Relaxed point defects in GaAl3P4 (P-43m)

Each is one defect in a periodic cell, named by the atoms that it adds and removes. Nearby atoms may have rearranged, and its site needn't be the most stable one. Unless it was free, the lattice is the bulk crystal's, which may come from another functional.

One Al vacancy (Al23Ga8P32, net moment 3 μB), relaxed in r2SCAN:
63
Lattice="10.9473 0 0 0 10.9473 0 10.9473 10.9473 10.9473" pbc="T T T"
Ga 5.47 0.002 0.002
Ga 10.94 0.015 0.015
Al 2.714 2.75 0.017
Al 8.233 2.724 0.017
Ga 5.477 5.471 0.002
Ga 10.955 5.458 0.015
Al 2.739 8.214 0.001
Al 8.209 8.207 0.001
P 6.842 1.368 1.368
P 12.3 1.375 1.375
P 4.105 4.105 1.368
P 9.594 4.098 1.375
P 1.37 6.848 1.365
P 6.851 6.833 1.373
P 4.097 9.587 1.373
P 9.577 9.573 1.365
Al 5.474 2.737 2.737
Al 8.233 5.456 2.75
Al 13.662 5.456 2.724
Al 5.474 8.21 2.737
Al 10.947 8.21 2.737
Al 8.233 10.965 2.724
Al 13.662 10.965 2.75
P 6.842 4.105 4.105
P 12.3 4.098 4.098
P 9.577 6.848 4.109
P 15.044 6.833 4.101
P 6.851 9.587 4.101
P 12.317 9.573 4.109
P 4.105 12.316 4.105
P 9.594 12.322 4.098
Ga 10.94 5.458 5.458
Ga 16.417 5.471 5.471
Al 8.209 8.214 5.473
Al 13.686 8.207 5.473
Ga 5.477 10.95 5.471
Ga 10.955 10.963 5.458
Al 8.233 13.697 5.456
Al 13.662 13.671 5.456
P 12.318 6.839 6.839
P 17.787 6.842 6.842
P 9.577 9.582 6.839
P 15.055 9.579 6.842
P 6.851 12.32 6.833
P 12.317 12.312 6.848
P 15.044 15.048 6.833
P 9.577 15.056 6.848
Al 10.947 8.21 8.21
Al 16.421 8.21 8.21
Al 8.209 10.948 8.207
Al 13.686 10.948 8.214
Al 10.947 13.684 8.21
Al 16.421 13.684 8.21
Al 13.686 16.42 8.207
Al 19.156 16.42 8.214
P 12.318 9.582 9.582
P 17.787 9.579 9.579
P 9.577 12.312 9.573
P 15.044 12.32 9.587
P 17.798 15.048 9.587
P 12.317 15.056 9.573
P 15.055 17.789 9.579
P 20.524 17.786 9.582
